Relaxed point defects in In7AlP8 (F-43m)

Each is one defect in a periodic cell, named by the atoms that it adds and removes. Nearby atoms may have rearranged, and its site needn't be the most stable one. Unless it was free, the lattice is the bulk crystal's, which may come from another functional.

One interstitial Cl atom (Al4ClIn28P32), relaxed in r2SCAN+rVV10 with the lattice free:
65
Lattice="0.0559 -0.0283 11.7234 0.0421 -11.7219 0.0283 11.7522 -11.7357 -11.6393" pbc="T T T"
P 10.42 -16.219 -10.216
In 8.866 -17.604 -8.702
In 8.883 -11.705 -8.676
P 7.352 -10.275 -7.254
P 10.34 -19.076 -7.243
P 7.332 -16.202 -7.184
P 10.364 -13.151 -7.203
Al 11.718 -11.743 -5.852
Al 5.935 -17.591 -5.796
In 11.799 -17.591 -5.789
In 8.833 -14.652 -5.792
In 8.826 -8.815 -5.797
P 4.532 -16.2 -4.393
P 10.365 -10.345 -4.4
P 7.289 -7.29 -4.417
P 10.319 -16.134 -4.341
P 7.344 -13.208 -4.317
In 8.933 -17.679 -2.889
In 6.129 -14.907 -2.863
In 8.842 -11.749 -2.865
In 5.889 -8.829 -2.893
In 11.759 -20.495 -2.833
In 11.782 -14.702 -2.845
Cl 4.511 -12.16 -2.425
P 10.318 -13.229 -1.401
P 4.44 -7.339 -1.441
P 10.423 -19.003 -1.292
P 7.549 -16.278 -1.334
P 7.308 -10.363 -1.333
P 5.002 -13.578 -0.901
In 3.022 -8.834 0.027
In 8.849 -8.832 0.039
Al 0.048 -5.871 0.009
In 8.942 -14.727 0.12
In 11.778 -11.781 0.069
In 5.927 -5.93 0.06
In 2.872 -2.996 0.057
Al 6.127 -11.777 0.257
P 4.555 -10.371 1.443
P 1.475 -7.277 1.389
P 10.379 -22.003 1.543
P 4.513 -16.117 1.494
P 1.511 -13.167 1.492
P 7.403 -7.374 1.528
P 7.485 -13.198 1.585
In 0.059 -8.788 2.909
In 2.987 -5.853 2.902
In 0.043 -2.942 2.947
In 5.987 -14.707 3.021
In 3.003 -11.732 2.973
In 5.94 -8.84 2.986
P 4.483 -13.216 4.427
P 4.561 -7.203 4.411
P 1.538 -4.407 4.4
P 1.442 -10.318 4.45
In 2.948 -8.653 5.712
In 3.064 -14.691 5.911
In 5.92 -11.764 5.921
P 1.324 -1.474 7.131
P 4.435 -10.094 7.162
P 1.504 -7.325 7.324
In 2.435 -11.224 8.24
In 3.009 -5.913 8.807
P 1.475 -10.216 10.298
P 1.462 -4.496 10.3

One interstitial Fe atom (Al4FeIn28P32, net moment 2 μB), relaxed in r2SCAN+rVV10 with the lattice free:
65
Lattice="0.0252 0.011 -11.6902 11.6673 0.0252 -0.0252 11.6672 -11.654 -11.7045" pbc="T T T"
P 16.138 -10.282 -21.979
P 18.97 -10.139 -19.069
P 13.066 -10.242 -18.947
Al 11.673 -11.64 -17.558
In 17.527 -11.614 -17.618
In 8.766 -8.721 -17.556
In 14.61 -8.695 -17.609
P 10.3 -10.239 -16.164
P 16.083 -10.146 -16.163
P 7.243 -7.206 -16.159
P 13.165 -7.251 -16.113
In 14.617 -11.615 -14.753
In 20.45 -11.605 -14.668
In 11.71 -8.714 -14.65
In 14.61 -5.755 -14.669
In 17.523 -8.717 -14.647
In 8.766 -5.809 -14.643
P 16.083 -7.202 -13.219
P 7.303 -4.321 -13.2
P 13.114 -10.219 -13.146
P 18.941 -10.22 -13.145
P 10.3 -7.201 -13.126
P 13.066 -4.418 -13.122
P 4.471 -1.411 -13.058
Fe 15.073 -11.196 -12.168
Al 17.548 -11.602 -11.763
In 8.783 -8.721 -11.735
In 14.617 -8.612 -11.749
In 5.86 -5.772 -11.725
Al 11.673 -5.807 -11.725
In 8.759 -2.885 -11.713
In 14.583 -2.908 -11.725
In 11.653 0.026 -11.711
P 21.865 -10.165 -10.265
P 7.306 -7.26 -10.282
P 13.063 -7.195 -10.319
P 10.278 -4.419 -10.329
P 16.054 -4.342 -10.258
P 7.247 -1.359 -10.326
P 13.129 -1.431 -10.254
In 11.676 -8.734 -8.798
In 17.495 -8.667 -8.842
In 8.755 -5.802 -8.797
In 14.583 -5.795 -8.801
In 5.856 -2.883 -8.803
In 11.649 -2.887 -8.798
In 2.916 0.015 -8.752
In 8.759 0.028 -8.8
P 10.207 -7.275 -7.336
P 16.11 -7.176 -7.289
P 7.232 -4.416 -7.27
P 13.113 -4.347 -7.338
P 4.387 -1.453 -7.318
P 10.278 -1.357 -7.266
Al 5.842 -5.815 -5.87
In 11.66 -5.811 -5.874
In 8.755 -2.889 -5.883
In 14.583 -2.884 -5.89
P 4.443 -4.422 -4.484
P 13.063 -1.367 -4.49
P 10.207 -4.35 -4.411
P 7.306 -1.403 -4.426
In 5.828 -2.869 -2.993
In 11.676 -2.887 -2.952
P 10.197 -1.446 -1.495

One interstitial B atom (Al4BIn28P32, net moment 0.5 μB), relaxed in r2SCAN+rVV10 with the lattice free:
65
Lattice="-0.0452 0.0452 -11.7273 11.7273 -0.0452 0.0452 11.7274 -11.7273 -11.6369" pbc="T T T"
In 20.453 -11.675 -20.456
In 14.609 -11.658 -20.437
P 13.071 -10.19 -18.999
P 19 -10.211 -18.978
Al 11.517 -11.48 -17.709
In 8.725 -8.688 -17.559
In 17.586 -11.698 -17.491
In 14.609 -8.752 -17.531
P 10.228 -10.19 -16.155
P 16.098 -10.222 -16.061
P 13.16 -7.277 -16.066
P 7.237 -7.2 -16.138
P 4.519 -4.482 -16.135
In 20.517 -11.703 -14.573
In 11.695 -8.752 -14.618
In 17.591 -8.788 -14.571
In 14.65 -5.868 -14.577
In 8.78 -5.826 -14.616
In 14.856 -11.613 -14.37
In 11.605 -3.092 -14.415
P 7.32 -4.354 -13.153
P 13.166 -10.222 -13.128
P 16.118 -7.327 -13.108
P 10.315 -7.221 -13.08
P 18.986 -10.323 -13.035
P 13.136 -4.527 -12.98
P 4.519 -1.371 -13.025
In 8.784 -8.746 -11.697
In 5.857 -5.82 -11.687
In 2.922 -2.885 -11.684
In 8.78 -2.891 -11.681
In 11.735 -11.698 -11.64
Al 17.644 -11.717 -11.582
In 14.656 -8.788 -11.636
Al 11.71 -5.88 -11.627
P 13.134 -7.245 -10.262
P 10.315 -4.426 -10.285
P 1.433 -1.395 -10.275
P 7.237 -1.369 -10.307
P 16.191 -10.323 -10.24
P 10.248 -10.211 -10.226
P 7.322 -7.285 -10.222
P 4.391 -4.354 -10.224
In 11.713 -8.733 -8.774
In 8.784 -5.81 -8.761
In 5.864 -2.891 -8.764
In 11.695 -2.889 -8.755
In 17.575 -8.791 -8.715
In 14.656 -5.871 -8.719
P 10.248 -7.28 -7.296
P 13.166 -4.378 -7.285
P 4.371 -1.401 -7.33
P 10.228 -1.352 -7.317
P 16.191 -7.266 -7.184
P 7.259 -4.426 -7.229
In 3.129 -3.092 -5.939
Al 5.917 -5.88 -5.834
In 11.735 -5.867 -5.809
In 8.789 -2.889 -5.849
B 0.976 -0.938 -4.886
P 10.26 -4.378 -4.379
P 7.314 -1.44 -4.384
P 1.994 -1.957 -3.868
In 5.905 -2.93 -2.895
P 10.26 -1.446 -1.446
